Relaxed structures from a DFT study of CH2NC adsorbed on Rh(111)

They can include metastable forms and reference structures, such as a clean host or a free molecule. Learned potentials proposed many of the starting structures, and made any amorphous part.

A slab (C2H2NRh64), relaxed in rev-vdW-DF2 with the first 32 atoms held:
69
Lattice="10.7803 0 0 -5.3901 9.336 0 0 0 25" pbc="T T F"
Rh 0 1.556 6
Rh 2.695 1.556 6
Rh 5.39 1.556 6
Rh 8.085 1.556 6
Rh -1.347 3.89 6
Rh 1.347 3.89 6
Rh 4.043 3.89 6
Rh 6.738 3.89 6
Rh -2.695 6.224 6
Rh 0 6.224 6
Rh 2.695 6.224 6
Rh 5.39 6.224 6
Rh -4.043 8.558 6
Rh -1.348 8.558 6
Rh 1.348 8.558 6
Rh 4.043 8.558 6
Rh 1.347 0.778 8.2
Rh 4.043 0.778 8.2
Rh 6.738 0.778 8.2
Rh 9.433 0.778 8.2
Rh 0 3.112 8.2
Rh 2.695 3.112 8.2
Rh 5.39 3.112 8.2
Rh 8.085 3.112 8.2
Rh -1.347 5.446 8.2
Rh 1.347 5.446 8.2
Rh 4.043 5.446 8.2
Rh 6.738 5.446 8.2
Rh -2.695 7.78 8.2
Rh 0 7.78 8.2
Rh 2.695 7.78 8.2
Rh 5.39 7.78 8.2
Rh -1.347 7.021 10.344
Rh 5.385 0.013 10.366
Rh 8.088 0.009 10.364
Rh 1.341 2.333 10.365
Rh 4.035 2.337 10.365
Rh 9.426 2.336 10.371
Rh 6.731 2.351 10.375
Rh -0.011 4.675 10.364
Rh 2.692 4.67 10.362
Rh 5.391 4.663 10.374
Rh 8.065 4.667 10.377
Rh -4.043 7.006 10.355
Rh 1.348 7.013 10.361
Rh 4.05 6.995 10.381
Rh -5.382 9.327 10.379
Rh -2.702 9.33 10.376
Rh 0.001 1.55 12.539
Rh 2.673 1.543 12.537
Rh 5.385 1.581 12.531
Rh 8.073 1.587 12.537
Rh -1.335 3.884 12.535
Rh 1.335 3.889 12.527
Rh 4 3.872 12.525
Rh -2.594 6.201 12.544
Rh 0.015 6.239 12.537
Rh 2.657 6.232 12.528
Rh 5.31 6.211 12.549
Rh -1.314 8.59 12.53
Rh 1.34 8.578 12.527
Rh 3.994 8.592 12.528
Rh 6.719 3.912 12.717
Rh -4.055 8.563 12.688
C -3.95 6.905 13.797
N 6.124 6.087 14.551
C 6.551 4.722 14.693
H 7.57 4.631 15.1
H 5.81 4.134 15.245

A slab (C2H2NRh64), relaxed in rev-vdW-DF2 with the first 32 atoms held:
69
Lattice="10.7803 0 0 -5.3901 9.336 0 0 0 25" pbc="T T F"
Rh 0 1.556 6
Rh 2.695 1.556 6
Rh 5.39 1.556 6
Rh 8.085 1.556 6
Rh -1.347 3.89 6
Rh 1.347 3.89 6
Rh 4.043 3.89 6
Rh 6.738 3.89 6
Rh -2.695 6.224 6
Rh 0 6.224 6
Rh 2.695 6.224 6
Rh 5.39 6.224 6
Rh -4.043 8.558 6
Rh -1.348 8.558 6
Rh 1.348 8.558 6
Rh 4.043 8.558 6
Rh 1.347 0.778 8.2
Rh 4.043 0.778 8.2
Rh 6.738 0.778 8.2
Rh 9.433 0.778 8.2
Rh 0 3.112 8.2
Rh 2.695 3.112 8.2
Rh 5.39 3.112 8.2
Rh 8.085 3.112 8.2
Rh -1.347 5.446 8.2
Rh 1.347 5.446 8.2
Rh 4.043 5.446 8.2
Rh 6.738 5.446 8.2
Rh -2.695 7.78 8.2
Rh 0 7.78 8.2
Rh 2.695 7.78 8.2
Rh 5.39 7.78 8.2
Rh -0.003 0.004 10.366
Rh 2.699 0.004 10.369
Rh 5.378 0.006 10.362
Rh 8.078 0.004 10.364
Rh 1.351 2.339 10.369
Rh 4.036 2.338 10.361
Rh 6.727 2.341 10.361
Rh 9.428 2.337 10.37
Rh 0 4.668 10.364
Rh 2.693 4.662 10.37
Rh 5.388 4.663 10.369
Rh 8.078 4.67 10.363
Rh -1.353 7.007 10.363
Rh 1.343 7.005 10.37
Rh 4.038 7.003 10.366
Rh 6.73 7.006 10.367
Rh -0.008 1.556 12.535
Rh 8.074 1.561 12.537
Rh -1.357 3.894 12.531
Rh 1.304 3.915 12.53
Rh 6.762 3.911 12.529
Rh -2.704 6.229 12.53
Rh -0.008 6.231 12.531
Rh 2.691 6.231 12.535
Rh 5.378 6.228 12.536
Rh -1.354 8.527 12.529
Rh -4.053 8.566 12.536
Rh 1.338 8.565 12.537
Rh 4.033 8.563 12.53
Rh 2.655 1.544 12.617
Rh 5.424 1.536 12.6
Rh 4.033 3.93 12.618
C 4.023 2.343 13.833
N 3.909 2.406 15.158
H 5.607 1.37 15.79
C 4.693 1.925 16.053
H 4.441 2.073 17.105

A slab (C2H2NRh64), relaxed in rev-vdW-DF2 with the first 32 atoms held:
69
Lattice="10.7803 0 0 -5.3901 9.336 0 0 0 25" pbc="T T F"
Rh 0 1.556 6
Rh 2.695 1.556 6
Rh 5.39 1.556 6
Rh 8.085 1.556 6
Rh -1.347 3.89 6
Rh 1.347 3.89 6
Rh 4.043 3.89 6
Rh 6.738 3.89 6
Rh -2.695 6.224 6
Rh 0 6.224 6
Rh 2.695 6.224 6
Rh 5.39 6.224 6
Rh -4.043 8.558 6
Rh -1.348 8.558 6
Rh 1.348 8.558 6
Rh 4.043 8.558 6
Rh 1.347 0.778 8.2
Rh 4.043 0.778 8.2
Rh 6.738 0.778 8.2
Rh 9.433 0.778 8.2
Rh 0 3.112 8.2
Rh 2.695 3.112 8.2
Rh 5.39 3.112 8.2
Rh 8.085 3.112 8.2
Rh -1.347 5.446 8.2
Rh 1.347 5.446 8.2
Rh 4.043 5.446 8.2
Rh 6.738 5.446 8.2
Rh -2.695 7.78 8.2
Rh 0 7.78 8.2
Rh 2.695 7.78 8.2
Rh 5.39 7.78 8.2
Rh 6.727 6.991 10.342
Rh 2.692 0.006 10.364
Rh 5.393 0.005 10.371
Rh 8.101 0.001 10.379
Rh 1.346 2.331 10.377
Rh 4.024 2.332 10.38
Rh 6.729 2.331 10.363
Rh 9.432 2.333 10.373
Rh -0.001 4.669 10.363
Rh 2.691 4.674 10.371
Rh 5.374 4.673 10.364
Rh 8.075 4.665 10.358
Rh -1.352 7.006 10.363
Rh 1.352 7.011 10.365
Rh 4.045 7.025 10.386
Rh -5.389 9.331 10.369
Rh 5.353 1.566 12.54
Rh 8.034 1.586 12.52
Rh -1.371 3.925 12.525
Rh 1.342 3.942 12.54
Rh 4.019 3.891 12.534
Rh 6.712 3.9 12.527
Rh -2.696 6.216 12.527
Rh 0.002 6.232 12.524
Rh 2.699 6.249 12.535
Rh 5.393 6.229 12.524
Rh -1.299 8.542 12.534
Rh 1.356 8.571 12.539
Rh -0.096 1.626 12.563
Rh -3.971 8.494 12.557
Rh 2.685 1.557 12.701
Rh 4.041 8.584 12.71
C 1.29 0.664 13.83
N 0.215 0.867 14.557
C 4.641 9.144 14.691
H 5.076 8.22 15.103
H 9.146 0.152 15.238

A slab (C2H2NRh64), relaxed in rev-vdW-DF2 with the first 32 atoms held:
69
Lattice="10.7803 0 0 -5.3901 9.336 0 0 0 25" pbc="T T F"
Rh 0 1.556 6
Rh 2.695 1.556 6
Rh 5.39 1.556 6
Rh 8.085 1.556 6
Rh -1.347 3.89 6
Rh 1.347 3.89 6
Rh 4.043 3.89 6
Rh 6.738 3.89 6
Rh -2.695 6.224 6
Rh 0 6.224 6
Rh 2.695 6.224 6
Rh 5.39 6.224 6
Rh -4.043 8.558 6
Rh -1.348 8.558 6
Rh 1.348 8.558 6
Rh 4.043 8.558 6
Rh 1.347 0.778 8.2
Rh 4.043 0.778 8.2
Rh 6.738 0.778 8.2
Rh 9.433 0.778 8.2
Rh 0 3.112 8.2
Rh 2.695 3.112 8.2
Rh 5.39 3.112 8.2
Rh 8.085 3.112 8.2
Rh -1.347 5.446 8.2
Rh 1.347 5.446 8.2
Rh 4.043 5.446 8.2
Rh 6.738 5.446 8.2
Rh -2.695 7.78 8.2
Rh 0 7.78 8.2
Rh 2.695 7.78 8.2
Rh 5.39 7.78 8.2
Rh -0.003 0.004 10.366
Rh 2.699 0.004 10.369
Rh 5.378 0.006 10.361
Rh 8.078 0.004 10.364
Rh 1.352 2.339 10.37
Rh 4.036 2.338 10.361
Rh 6.727 2.341 10.362
Rh 9.428 2.337 10.37
Rh 0 4.668 10.364
Rh 2.693 4.662 10.369
Rh 5.388 4.663 10.369
Rh 8.078 4.67 10.363
Rh -1.353 7.007 10.363
Rh 1.343 7.005 10.37
Rh 4.038 7.003 10.366
Rh 6.73 7.006 10.367
Rh -0.007 1.556 12.536
Rh 8.074 1.561 12.537
Rh -1.357 3.894 12.531
Rh 1.304 3.915 12.53
Rh 6.762 3.911 12.529
Rh -2.704 6.229 12.53
Rh -0.008 6.231 12.531
Rh 2.691 6.231 12.535
Rh 5.378 6.229 12.536
Rh -1.353 8.527 12.529
Rh -4.052 8.567 12.536
Rh 1.338 8.565 12.537
Rh 4.033 8.563 12.53
Rh 2.656 1.545 12.618
Rh 5.425 1.537 12.6
Rh 4.033 3.93 12.617
C 4.026 2.346 13.833
N 3.917 2.412 15.159
H 5.668 1.464 15.783
C 4.73 1.975 16.049
H 4.479 2.116 17.104

A slab (C2H2NRh64), relaxed in rev-vdW-DF2 with the first 32 atoms held:
69
Lattice="10.7803 0 0 -5.3901 9.336 0 0 0 25" pbc="T T F"
Rh 0 1.556 6
Rh 2.695 1.556 6
Rh 5.39 1.556 6
Rh 8.085 1.556 6
Rh -1.347 3.89 6
Rh 1.347 3.89 6
Rh 4.043 3.89 6
Rh 6.738 3.89 6
Rh -2.695 6.224 6
Rh 0 6.224 6
Rh 2.695 6.224 6
Rh 5.39 6.224 6
Rh -4.043 8.558 6
Rh -1.348 8.558 6
Rh 1.348 8.558 6
Rh 4.043 8.558 6
Rh 1.347 0.778 8.2
Rh 4.043 0.778 8.2
Rh 6.738 0.778 8.2
Rh 9.433 0.778 8.2
Rh 0 3.112 8.2
Rh 2.695 3.112 8.2
Rh 5.39 3.112 8.2
Rh 8.085 3.112 8.2
Rh -1.347 5.446 8.2
Rh 1.347 5.446 8.2
Rh 4.043 5.446 8.2
Rh 6.738 5.446 8.2
Rh -2.695 7.78 8.2
Rh 0 7.78 8.2
Rh 2.695 7.78 8.2
Rh 5.39 7.78 8.2
Rh 1.338 2.336 10.362
Rh 4.039 2.342 10.361
Rh 6.735 2.336 10.364
Rh 9.427 2.339 10.359
Rh -0.003 4.674 10.362
Rh 2.7 4.669 10.359
Rh 5.379 4.671 10.359
Rh 8.076 4.674 10.361
Rh -1.355 7.005 10.367
Rh 1.354 7.008 10.366
Rh 4.034 7.005 10.369
Rh 6.717 7.003 10.37
Rh -2.707 9.334 10.359
Rh 0.004 9.333 10.362
Rh 2.702 9.333 10.387
Rh 5.369 9.334 10.392
Rh 0.007 1.606 12.522
Rh 2.692 1.559 12.524
Rh 5.381 1.56 12.526
Rh 8.064 1.595 12.527
Rh -1.359 3.905 12.526
Rh 1.336 3.895 12.534
Rh 4.037 3.85 12.526
Rh 6.729 3.894 12.538
Rh -2.702 6.228 12.538
Rh -0.02 6.226 12.533
Rh -4.001 8.58 12.523
Rh -1.355 8.563 12.525
Rh 1.305 8.582 12.53
Rh 2.62 6.176 12.604
Rh 5.429 6.188 12.612
Rh 4.051 8.655 12.719
C 4.008 6.829 13.815
N 3.824 7.815 14.705
H 5.867 8.435 14.808
C 4.815 8.763 14.793
H 9.958 0.328 15.359
